Relaxed crystal structures

Ca27CrO9(O2)22 (I4mm), relaxed in r2SCAN:
{"group": "I4mm", "cell": {"a": 9.939, "c": 20.698}, "sites": [["Ca", "2a", 0, 0, 0], ["Ca", "2a", 0, 0, 0.313], ["Ca", "2a", 0, 0, 0.6321], ["Ca", "8c", 0.1678, 0.1678, 0.514], ["Ca", "8c", 0.1733, 0.1733, 0.1533], ["Ca", "8c", 0.1811, 0.1811, 0.8481], ["Ca", "8d", 0.2931, 0, 0.6849], ["Ca", "8d", 0.3294, 0, 0.3407], ["Ca", "8d", 0.3379, 0, 0.0004], ["Cr", "2a", 0, 0, 0.7702], ["O", "2a", 0, 0, 0.1232], ["O", "2a", 0, 0, 0.1933], ["O", "2a", 0, 0, 0.4604], ["O", "2a", 0, 0, 0.5309], ["O", "2a", 0, 0, 0.8523], ["O", "8c", 0.1195, 0.1195, 0.7473], ["O", "8c", 0.1559, 0.1559, 0.3627], ["O", "8c", 0.1633, 0.1633, 0.0299], ["O", "8c", 0.1639, 0.1639, 0.9585], ["O", "8c", 0.1696, 0.1696, 0.6263], ["O", "8c", 0.1708, 0.1708, 0.2907], ["O", "8d", 0.3091, 0, 0.1184], ["O", "8d", 0.3263, 0, 0.8669], ["O", "8d", 0.3354, 0, 0.5301], ["O", "8d", 0.3392, 0, 0.4581], ["O", "8d", 0.3495, 0, 0.1854], ["O", "8d", 0.3625, 0, 0.7973]]}

Ca26Pb(O2)27 (I4/mmm), relaxed in r2SCAN:
{"group": "I4/mmm", "cell": {"a": 9.844, "c": 20.254}, "sites": [["Ca", "4e", 0, 0, 0.3302], ["Ca", "8h", 0.3357, 0.3357, 0], ["Ca", "8i", 0.3346, 0, 0], ["Ca", "16m", 0.167, 0.167, 0.1689], ["Ca", "16n", 0, 0.3336, 0.3351], ["Pb", "2a", 0, 0, 0], ["O", "4e", 0, 0, 0.1316], ["O", "4e", 0, 0, 0.2057], ["O", "4e", 0, 0, 0.463], ["O", "16m", 0.1665, 0.1665, 0.2956], ["O", "16m", 0.1665, 0.1665, 0.3693], ["O", "16m", 0.1755, 0.1755, 0.0371], ["O", "16n", 0, 0.3306, 0.1293], ["O", "16n", 0, 0.3336, 0.4631], ["O", "16n", 0, 0.3357, 0.2031]]}

Ca27(SeO)(O2)26 (I4mm), relaxed in r2SCAN:
{"group": "I4mm", "cell": {"a": 9.785, "c": 21.389}, "sites": [["Ca", "2a", 0, 0, 0], ["Ca", "2a", 0, 0, 0.3176], ["Ca", "2a", 0, 0, 0.6475], ["Ca", "8c", 0.1677, 0.1677, 0.1369], ["Ca", "8c", 0.1678, 0.1678, 0.4688], ["Ca", "8c", 0.1735, 0.1735, 0.793], ["Ca", "8d", 0.3332, 0, 0.9884], ["Ca", "8d", 0.3346, 0, 0.3187], ["Ca", "8d", 0.3354, 0, 0.6523], ["Se", "2a", 0, 0, 0.8609], ["O", "2a", 0, 0, 0.1068], ["O", "2a", 0, 0, 0.1763], ["O", "2a", 0, 0, 0.436], ["O", "2a", 0, 0, 0.5062], ["O", "2a", 0, 0, 0.7721], ["O", "8c", 0.1592, 0.1592, 0.9542], ["O", "8c", 0.1596, 0.1596, 0.2791], ["O", "8c", 0.164, 0.164, 0.6131], ["O", "8c", 0.1688, 0.1688, 0.6828], ["O", "8c", 0.1725, 0.1725, 0.3489], ["O", "8c", 0.1767, 0.1767, 0.0236], ["O", "8d", 0.3255, 0, 0.1766], ["O", "8d", 0.3254, 0, 0.5092], ["O", "8d", 0.3302, 0, 0.8377], ["O", "8d", 0.3419, 0, 0.1068], ["O", "8d", 0.342, 0, 0.4393], ["O", "8d", 0.3443, 0, 0.768]]}

Ca26Hg(O2)27 (I4/mmm), relaxed in r2SCAN:
{"group": "I4/mmm", "cell": {"a": 9.804, "c": 20.288}, "sites": [["Ca", "4e", 0, 0, 0.3321], ["Ca", "8h", 0.3338, 0.3338, 0], ["Ca", "8i", 0.3322, 0, 0], ["Ca", "16m", 0.1664, 0.1664, 0.1686], ["Ca", "16n", 0, 0.3336, 0.3345], ["Hg", "2a", 0, 0, 0], ["O", "4e", 0, 0, 0.1322], ["O", "4e", 0, 0, 0.2062], ["O", "4e", 0, 0, 0.4631], ["O", "16m", 0.1667, 0.1667, 0.2964], ["O", "16m", 0.167, 0.167, 0.3701], ["O", "16m", 0.1694, 0.1694, 0.0375], ["O", "16n", 0, 0.3323, 0.1297], ["O", "16n", 0, 0.3342, 0.2035], ["O", "16n", 0, 0.3335, 0.4632]]}

Ca27(SO)(O2)26 (I4mm), relaxed in r2SCAN:
{"group": "I4mm", "cell": {"a": 9.802, "c": 20.969}, "sites": [["Ca", "2a", 0, 0, 0], ["Ca", "2a", 0, 0, 0.3187], ["Ca", "2a", 0, 0, 0.6474], ["Ca", "8c", 0.1673, 0.1673, 0.1436], ["Ca", "8c", 0.1675, 0.1675, 0.4767], ["Ca", "8c", 0.1728, 0.1728, 0.8014], ["Ca", "8d", 0.3329, 0, 0.9913], ["Ca", "8d", 0.3345, 0, 0.324], ["Ca", "8d", 0.3351, 0, 0.6566], ["S", "2a", 0, 0, 0.8608], ["O", "2a", 0, 0, 0.112], ["O", "2a", 0, 0, 0.1831], ["O", "2a", 0, 0, 0.4444], ["O", "2a", 0, 0, 0.516], ["O", "2a", 0, 0, 0.7777], ["O", "8c", 0.161, 0.161, 0.283], ["O", "8c", 0.1608, 0.1608, 0.9566], ["O", "8c", 0.1653, 0.1653, 0.6168], ["O", "8c", 0.1676, 0.1676, 0.6879], ["O", "8c", 0.1707, 0.1707, 0.3544], ["O", "8c", 0.1751, 0.1751, 0.0275], ["O", "8d", 0.326, 0, 0.1835], ["O", "8d", 0.3263, 0, 0.5162], ["O", "8d", 0.3308, 0, 0.8465], ["O", "8d", 0.3413, 0, 0.1123], ["O", "8d", 0.3411, 0, 0.445], ["O", "8d", 0.3421, 0, 0.7752]]}

BaCa26(O2)27 (I4/mmm), relaxed in r2SCAN:
{"group": "I4/mmm", "cell": {"a": 9.876, "c": 20.222}, "sites": [["Ba", "2a", 0, 0, 0], ["Ca", "4e", 0, 0, 0.3304], ["Ca", "8h", 0.3366, 0.3366, 0], ["Ca", "8i", 0.3363, 0, 0], ["Ca", "16m", 0.1676, 0.1676, 0.1694], ["Ca", "16n", 0, 0.3337, 0.3353], ["O", "4e", 0, 0, 0.1313], ["O", "4e", 0, 0, 0.2047], ["O", "4e", 0, 0, 0.4629], ["O", "16m", 0.1652, 0.1652, 0.295], ["O", "16m", 0.167, 0.167, 0.3688], ["O", "16m", 0.1799, 0.1799, 0.037], ["O", "16n", 0, 0.3294, 0.1293], ["O", "16n", 0, 0.3338, 0.4631], ["O", "16n", 0, 0.3368, 0.2032]]}

Ca26Mg(O2)27 (I4/mmm), relaxed in r2SCAN:
{"group": "I4/mmm", "cell": {"a": 9.761, "c": 20.283}, "sites": [["Ca", "4e", 0, 0, 0.3331], ["Ca", "8h", 0.332, 0.332, 0], ["Ca", "8i", 0.33, 0, 0], ["Ca", "16m", 0.166, 0.166, 0.1667], ["Ca", "16n", 0, 0.3335, 0.3335], ["Mg", "2a", 0, 0, 0], ["O", "4e", 0, 0, 0.1333], ["O", "4e", 0, 0, 0.2072], ["O", "4e", 0, 0, 0.4632], ["O", "16m", 0.1561, 0.1561, 0.037], ["O", "16m", 0.1675, 0.1675, 0.2976], ["O", "16m", 0.1672, 0.1672, 0.3714], ["O", "16n", 0, 0.333, 0.2036], ["O", "16n", 0, 0.3332, 0.4631], ["O", "16n", 0, 0.3337, 0.1299]]}

SrCa26(O2)27 (I4/mmm), relaxed in r2SCAN:
{"group": "I4/mmm", "cell": {"a": 9.838, "c": 20.184}, "sites": [["Sr", "2a", 0, 0, 0], ["Ca", "4e", 0, 0, 0.3324], ["Ca", "8h", 0.3347, 0.3347, 0], ["Ca", "8i", 0.3351, 0, 0], ["Ca", "16m", 0.1672, 0.1672, 0.1676], ["Ca", "16n", 0, 0.3334, 0.3338], ["O", "4e", 0, 0, 0.1295], ["O", "4e", 0, 0, 0.2033], ["O", "4e", 0, 0, 0.4629], ["O", "16m", 0.166, 0.166, 0.2955], ["O", "16m", 0.1667, 0.1667, 0.3695], ["O", "16m", 0.1732, 0.1732, 0.0371], ["O", "16n", 0, 0.332, 0.1296], ["O", "16n", 0, 0.3335, 0.463], ["O", "16n", 0, 0.3345, 0.2037]]}
